Relaxed structures from a DFT study of SiCl2 adsorbed on Mo(110) precovered with 14.3 Si per nm²

They can include metastable forms and reference structures, such as a clean host or a free molecule. Learned potentials proposed many of the starting structures, and made any amorphous part.

A slab (Cl2Mo64Si17), relaxed in rev-vdW-DF2 with the first 32 atoms held:
83
Lattice="10.9074 0 0 -3.6358 10.2836 0 0 0 25" pbc="T T F"
Mo 0 0 6
Mo 2.727 0 6
Mo 5.454 0 6
Mo 8.181 0 6
Mo -0.909 2.571 6
Mo 1.818 2.571 6
Mo 4.545 2.571 6
Mo 7.272 2.571 6
Mo -1.818 5.142 6
Mo 0.909 5.142 6
Mo 3.636 5.142 6
Mo 6.363 5.142 6
Mo -2.727 7.713 6
Mo 0 7.713 6
Mo 2.727 7.713 6
Mo 5.454 7.713 6
Mo 0.909 1.285 8.226
Mo 3.636 1.285 8.226
Mo 6.363 1.285 8.226
Mo 9.089 1.285 8.226
Mo 0 3.856 8.226
Mo 2.727 3.856 8.226
Mo 5.454 3.856 8.226
Mo 8.181 3.856 8.226
Mo -0.909 6.427 8.226
Mo 1.818 6.427 8.226
Mo 4.545 6.427 8.226
Mo 7.272 6.427 8.226
Mo -1.818 8.998 8.226
Mo 0.909 8.998 8.226
Mo 3.636 8.998 8.226
Mo 6.363 8.998 8.226
Mo 8.175 0.014 10.449
Mo 10.898 0.016 10.438
Mo 7.266 2.571 10.444
Mo -1.799 5.146 10.435
Mo 0.917 5.131 10.45
Mo 6.36 5.132 10.423
Mo -0.004 7.696 10.446
Mo 2.726 7.725 10.435
Mo 5.445 7.713 10.412
Mo 8.176 7.702 10.442
Mo 5.432 0.005 10.465
Mo 1.821 2.56 10.47
Mo 4.536 2.573 10.504
Mo 9.992 2.57 10.465
Mo 3.65 5.142 10.454
Mo -0.906 10.281 10.479
Mo 6.388 1.255 12.62
Mo 8.152 3.885 12.584
Mo 1.829 6.448 12.634
Mo 7.283 6.425 12.612
Mo -1.834 9.006 12.646
Mo 6.353 8.999 12.579
Mo 0.918 1.284 12.674
Mo -0.02 3.835 12.71
Mo 2.701 3.886 12.668
Mo -0.933 6.426 12.713
Mo 4.609 6.471 12.658
Mo 0.89 8.947 12.668
Mo 3.62 8.99 12.658
Mo 3.645 1.282 12.844
Mo 9.112 1.284 12.765
Mo 5.445 3.848 12.761
Si 3.817 5.111 14.589
Si 7.465 2.628 14.662
Si 1.024 5.181 14.719
Si 6.354 7.597 14.733
Si 7.103 10.092 14.737
Si 1.758 10.238 14.72
Si 7.895 0.111 14.814
Si 5.026 2.348 14.806
Si 1.987 2.652 14.771
Si 9.355 4.309 14.846
Si 2.289 0.133 14.892
Si -0.362 2.204 14.913
Si 1.533 7.714 14.946
Si 3.982 7.666 14.928
Si -0.776 8.085 14.883
Si 8.46 6.475 14.989
Si 4.378 3.879 16.507
Cl 6.107 4.714 17.328
Cl 3.13 3.539 18.118

A slab (Cl2Mo64Si17), relaxed in rev-vdW-DF2 with the first 32 atoms held:
83
Lattice="10.9074 0 0 -3.6358 10.2836 0 0 0 25" pbc="T T F"
Mo 0 0 6
Mo 2.727 0 6
Mo 5.454 0 6
Mo 8.181 0 6
Mo -0.909 2.571 6
Mo 1.818 2.571 6
Mo 4.545 2.571 6
Mo 7.272 2.571 6
Mo -1.818 5.142 6
Mo 0.909 5.142 6
Mo 3.636 5.142 6
Mo 6.363 5.142 6
Mo -2.727 7.713 6
Mo 0 7.713 6
Mo 2.727 7.713 6
Mo 5.454 7.713 6
Mo 0.909 1.285 8.226
Mo 3.636 1.285 8.226
Mo 6.363 1.285 8.226
Mo 9.089 1.285 8.226
Mo 0 3.856 8.226
Mo 2.727 3.856 8.226
Mo 5.454 3.856 8.226
Mo 8.181 3.856 8.226
Mo -0.909 6.427 8.226
Mo 1.818 6.427 8.226
Mo 4.545 6.427 8.226
Mo 7.272 6.427 8.226
Mo -1.818 8.998 8.226
Mo 0.909 8.998 8.226
Mo 3.636 8.998 8.226
Mo 6.363 8.998 8.226
Mo 10.898 0.007 10.437
Mo 7.281 2.563 10.435
Mo -1.803 5.132 10.428
Mo 3.625 5.15 10.436
Mo 6.371 5.154 10.45
Mo 0.011 7.705 10.438
Mo 5.439 7.724 10.429
Mo -0.9 2.575 10.466
Mo 1.811 2.576 10.459
Mo 4.548 2.575 10.454
Mo 0.908 5.133 10.47
Mo 2.728 7.722 10.469
Mo 8.173 7.701 10.453
Mo -0.911 10.28 10.455
Mo 1.825 10.279 10.459
Mo 4.537 10.28 10.467
Mo 0.937 1.263 12.643
Mo 6.336 1.31 12.644
Mo 2.758 3.838 12.642
Mo 8.165 3.889 12.636
Mo -0.947 6.429 12.646
Mo 4.581 6.425 12.64
Mo 7.272 6.428 12.64
Mo 0.879 9.018 12.644
Mo 6.378 8.964 12.645
Mo 3.637 1.286 12.718
Mo 9.09 1.287 12.669
Mo 5.459 3.865 12.667
Mo 1.818 6.428 12.679
Mo -1.823 8.991 12.67
Mo 0.023 3.839 12.794
Mo 3.613 9.017 12.791
Si 7.761 0.582 14.727
Si -0.479 1.984 14.73
Si 7.139 2.928 14.71
Si 1.595 4.92 14.729
Si 4.01 5.135 14.711
Si 8.811 5.321 14.67
Si 5.726 7.512 14.671
Si -0.371 7.719 14.713
Si 2.043 7.933 14.73
Si -3.492 9.926 14.713
Si 5.159 0.214 14.762
Si 2.119 2.358 14.759
Si 4.653 2.723 14.86
Si -1.005 10.133 14.858
Si -0.341 4.09 15.766
Si 3.982 8.761 15.762
Si 7.265 6.41 16.106
Cl 6.311 5.074 17.398
Cl -2.679 7.761 17.378

A slab (Cl2Mo64Si17), relaxed in rev-vdW-DF2 with the first 32 atoms held:
83
Lattice="10.9074 0 0 -3.6358 10.2836 0 0 0 25" pbc="T T F"
Mo 0 0 6
Mo 2.727 0 6
Mo 5.454 0 6
Mo 8.181 0 6
Mo -0.909 2.571 6
Mo 1.818 2.571 6
Mo 4.545 2.571 6
Mo 7.272 2.571 6
Mo -1.818 5.142 6
Mo 0.909 5.142 6
Mo 3.636 5.142 6
Mo 6.363 5.142 6
Mo -2.727 7.713 6
Mo 0 7.713 6
Mo 2.727 7.713 6
Mo 5.454 7.713 6
Mo 0.909 1.285 8.226
Mo 3.636 1.285 8.226
Mo 6.363 1.285 8.226
Mo 9.089 1.285 8.226
Mo 0 3.856 8.226
Mo 2.727 3.856 8.226
Mo 5.454 3.856 8.226
Mo 8.181 3.856 8.226
Mo -0.909 6.427 8.226
Mo 1.818 6.427 8.226
Mo 4.545 6.427 8.226
Mo 7.272 6.427 8.226
Mo -1.818 8.998 8.226
Mo 0.909 8.998 8.226
Mo 3.636 8.998 8.226
Mo 6.363 8.998 8.226
Mo 8.167 0.008 10.45
Mo 10.893 0.022 10.441
Mo 7.272 2.566 10.445
Mo -1.792 5.146 10.444
Mo 3.652 5.139 10.45
Mo 6.356 5.135 10.427
Mo -0.004 7.697 10.448
Mo 2.728 7.713 10.425
Mo 5.447 7.714 10.408
Mo 8.182 7.697 10.444
Mo 2.717 0 10.469
Mo 5.434 0.003 10.452
Mo -0.908 2.568 10.478
Mo 1.826 2.556 10.48
Mo 4.544 2.572 10.496
Mo 0.915 5.133 10.453
Mo 6.374 1.266 12.638
Mo 2.708 3.881 12.641
Mo 8.154 3.89 12.565
Mo 1.84 6.435 12.632
Mo 7.285 6.438 12.621
Mo 0.89 8.949 12.626
Mo -1.828 9.011 12.644
Mo 6.361 9.002 12.565
Mo 0.923 1.285 12.711
Mo 0.005 3.843 12.719
Mo -0.931 6.414 12.738
Mo 4.617 6.466 12.658
Mo 3.609 8.985 12.655
Mo 3.652 1.276 12.82
Mo 9.114 1.276 12.795
Mo 5.435 3.86 12.761
Si 7.394 2.663 14.566
Si 5.324 0.09 14.665
Si 3.751 5.21 14.664
Si 6.364 7.615 14.728
Si 7.125 10.075 14.736
Si 7.831 0.068 14.782
Si 1.841 2.67 14.841
Si 4.294 2.802 14.81
Si -1.541 4.41 14.77
Si 1.182 5.165 14.77
Si 2.3 0.15 14.889
Si -0.527 2.193 14.943
Si 1.598 7.832 14.883
Si -0.72 8.123 14.877
Si 8.493 6.559 15.032
Si 4.02 7.665 14.983
Si 6 2.738 16.473
Cl 6.15 4.656 17.29
Cl 6.14 1.457 18.088

A slab (Cl2Mo64Si17), relaxed in rev-vdW-DF2 with the first 32 atoms held:
83
Lattice="10.9074 0 0 -3.6358 10.2836 0 0 0 25" pbc="T T F"
Mo 0 0 6
Mo 2.727 0 6
Mo 5.454 0 6
Mo 8.181 0 6
Mo -0.909 2.571 6
Mo 1.818 2.571 6
Mo 4.545 2.571 6
Mo 7.272 2.571 6
Mo -1.818 5.142 6
Mo 0.909 5.142 6
Mo 3.636 5.142 6
Mo 6.363 5.142 6
Mo -2.727 7.713 6
Mo 0 7.713 6
Mo 2.727 7.713 6
Mo 5.454 7.713 6
Mo 0.909 1.285 8.226
Mo 3.636 1.285 8.226
Mo 6.363 1.285 8.226
Mo 9.089 1.285 8.226
Mo 0 3.856 8.226
Mo 2.727 3.856 8.226
Mo 5.454 3.856 8.226
Mo 8.181 3.856 8.226
Mo -0.909 6.427 8.226
Mo 1.818 6.427 8.226
Mo 4.545 6.427 8.226
Mo 7.272 6.427 8.226
Mo -1.818 8.998 8.226
Mo 0.909 8.998 8.226
Mo 3.636 8.998 8.226
Mo 6.363 8.998 8.226
Mo -0.002 0.007 10.424
Mo 8.171 0.012 10.419
Mo 1.799 2.587 10.445
Mo 7.253 2.569 10.438
Mo -1.796 5.151 10.445
Mo 5.464 7.706 10.431
Mo 4.542 2.573 10.476
Mo 9.979 2.582 10.454
Mo 0.912 5.133 10.457
Mo 3.65 5.138 10.461
Mo 6.356 5.134 10.457
Mo 0.004 7.726 10.478
Mo 2.733 7.703 10.451
Mo 8.18 7.699 10.45
Mo -0.913 10.28 10.458
Mo 1.807 10.272 10.458
Mo 0.871 1.304 12.617
Mo 8.151 3.876 12.617
Mo -0.892 6.459 12.647
Mo 3.661 8.99 12.592
Mo 6.385 9.025 12.6
Mo 6.314 1.233 12.655
Mo 9.046 1.248 12.664
Mo 3.609 1.282 12.667
Mo 2.736 3.851 12.665
Mo 5.448 3.859 12.741
Mo 1.855 6.412 12.658
Mo 4.61 6.437 12.722
Mo 7.277 6.427 12.671
Mo -1.824 9.044 12.717
Mo 0.013 3.881 12.751
Mo 0.879 8.989 12.777
Si 7.18 2.659 14.575
Si -1.658 5.051 14.61
Si -0.835 2.384 14.668
Si 3.814 5.146 14.746
Si -2.525 7.416 14.739
Si 5.855 7.589 14.72
Si 3.085 7.701 14.714
Si 1.892 2.4 14.761
Si 4.42 2.708 14.829
Si 3.504 10.274 14.847
Si 1.055 0.138 14.936
Si 4.778 0.324 14.9
Si 1.396 4.77 14.869
Si 0.707 7.075 14.869
Si 5.934 10.093 14.934
Si -0.646 9.027 15.143
Si 8.247 3.797 16.365
Cl 6.707 5.013 17.133
Cl 9.128 3.029 18.078

A slab (Cl2Mo64Si17), relaxed in rev-vdW-DF2 with the first 32 atoms held:
83
Lattice="10.9074 0 0 -3.6358 10.2836 0 0 0 25" pbc="T T F"
Mo 0 0 6
Mo 2.727 0 6
Mo 5.454 0 6
Mo 8.181 0 6
Mo -0.909 2.571 6
Mo 1.818 2.571 6
Mo 4.545 2.571 6
Mo 7.272 2.571 6
Mo -1.818 5.142 6
Mo 0.909 5.142 6
Mo 3.636 5.142 6
Mo 6.363 5.142 6
Mo -2.727 7.713 6
Mo 0 7.713 6
Mo 2.727 7.713 6
Mo 5.454 7.713 6
Mo 0.909 1.285 8.226
Mo 3.636 1.285 8.226
Mo 6.363 1.285 8.226
Mo 9.089 1.285 8.226
Mo 0 3.856 8.226
Mo 2.727 3.856 8.226
Mo 5.454 3.856 8.226
Mo 8.181 3.856 8.226
Mo -0.909 6.427 8.226
Mo 1.818 6.427 8.226
Mo 4.545 6.427 8.226
Mo 7.272 6.427 8.226
Mo -1.818 8.998 8.226
Mo 0.909 8.998 8.226
Mo 3.636 8.998 8.226
Mo 6.363 8.998 8.226
Mo 0.001 0.019 10.439
Mo 7.267 2.575 10.449
Mo 9.988 2.566 10.447
Mo 0.918 5.136 10.444
Mo 6.356 5.131 10.425
Mo -1.806 5.152 10.433
Mo -0.003 7.703 10.448
Mo 2.725 7.729 10.438
Mo 5.447 7.712 10.414
Mo 8.174 7.702 10.436
Mo 2.734 0.001 10.479
Mo 5.436 0.007 10.478
Mo 8.18 0.006 10.47
Mo 1.825 2.562 10.479
Mo 4.532 2.568 10.51
Mo 3.643 5.137 10.451
Mo 6.394 1.266 12.639
Mo 8.175 3.879 12.604
Mo 1.825 6.43 12.63
Mo 4.596 6.444 12.644
Mo 7.276 6.423 12.602
Mo -1.838 8.999 12.629
Mo 6.347 8.998 12.585
Mo 0.902 1.288 12.663
Mo 9.099 1.284 12.729
Mo -0.04 3.835 12.653
Mo 2.679 3.866 12.695
Mo 5.457 3.862 12.72
Mo -0.934 6.43 12.718
Mo 0.891 8.953 12.664
Mo 3.617 8.965 12.699
Mo 3.646 1.308 12.899
Si 3.933 4.962 14.638
Si 7.675 2.549 14.726
Si 1.077 5.127 14.698
Si 6.281 7.551 14.701
Si 7.029 10.132 14.742
Si 1.849 10.202 14.691
Si 7.985 0.049 14.813
Si 2.244 0.08 14.815
Si 5.295 2.46 14.831
Si -1.418 4.322 14.844
Si -0.13 2.267 14.942
Si 2.22 2.647 14.929
Si 1.506 7.71 14.921
Si -0.819 8.056 14.906
Si 8.421 6.42 14.971
Si 3.931 7.398 14.987
Si 3.848 2.642 16.683
Cl 3.785 0.928 17.866
Cl 4.184 4.154 18.062

A slab (Mo64Si16), relaxed in rev-vdW-DF2 with the first 32 atoms held:
80
Lattice="10.9074 0 0 -3.6358 10.2836 0 0 0 25" pbc="T T F"
Mo 0 0 6
Mo 2.727 0 6
Mo 5.454 0 6
Mo 8.181 0 6
Mo -0.909 2.571 6
Mo 1.818 2.571 6
Mo 4.545 2.571 6
Mo 7.272 2.571 6
Mo -1.818 5.142 6
Mo 0.909 5.142 6
Mo 3.636 5.142 6
Mo 6.363 5.142 6
Mo -2.727 7.713 6
Mo 0 7.713 6
Mo 2.727 7.713 6
Mo 5.454 7.713 6
Mo 0.909 1.285 8.226
Mo 3.636 1.285 8.226
Mo 6.363 1.285 8.226
Mo 9.089 1.285 8.226
Mo 0 3.856 8.226
Mo 2.727 3.856 8.226
Mo 5.454 3.856 8.226
Mo 8.181 3.856 8.226
Mo -0.909 6.427 8.226
Mo 1.818 6.427 8.226
Mo 4.545 6.427 8.226
Mo 7.272 6.427 8.226
Mo -1.818 8.998 8.226
Mo 0.909 8.998 8.226
Mo 3.636 8.998 8.226
Mo 6.363 8.998 8.226
Mo 0.003 0.008 10.432
Mo 7.268 2.563 10.432
Mo -1.808 5.135 10.422
Mo 3.629 5.137 10.433
Mo 6.37 5.152 10.444
Mo 0.007 7.718 10.433
Mo 5.443 7.72 10.422
Mo 8.174 7.702 10.444
Mo 2.728 0.001 10.456
Mo -0.898 2.576 10.473
Mo 1.802 2.582 10.471
Mo 4.544 2.57 10.456
Mo 0.908 5.13 10.474
Mo 2.728 7.724 10.474
Mo 1.834 10.272 10.471
Mo 4.534 10.279 10.473
Mo 8.137 3.876 12.593
Mo 4.578 6.394 12.595
Mo -0.942 6.46 12.595
Mo 6.407 8.978 12.593
Mo 0.938 1.261 12.651
Mo 3.636 1.285 12.722
Mo 6.334 1.31 12.651
Mo 9.09 1.285 12.667
Mo 2.759 3.837 12.651
Mo 5.45 3.853 12.666
Mo 1.818 6.427 12.672
Mo 7.272 6.427 12.729
Mo -1.814 9.002 12.666
Mo 0.877 9.018 12.651
Mo -0.034 3.878 12.868
Mo 3.669 8.976 12.868
Si 8.984 5.212 14.559
Si 5.559 7.643 14.559
Si 7.748 0.593 14.742
Si -0.477 1.978 14.741
Si 7.163 2.955 14.712
Si 1.605 4.924 14.742
Si 4.025 5.171 14.712
Si -0.389 7.684 14.712
Si 2.031 7.931 14.742
Si 7.38 9.899 14.712
Si 5.154 0.214 14.762
Si 2.117 2.357 14.763
Si 4.657 2.736 14.864
Si -1.021 10.119 14.864
Si -0.294 4.058 15.874
Si 3.93 8.796 15.874
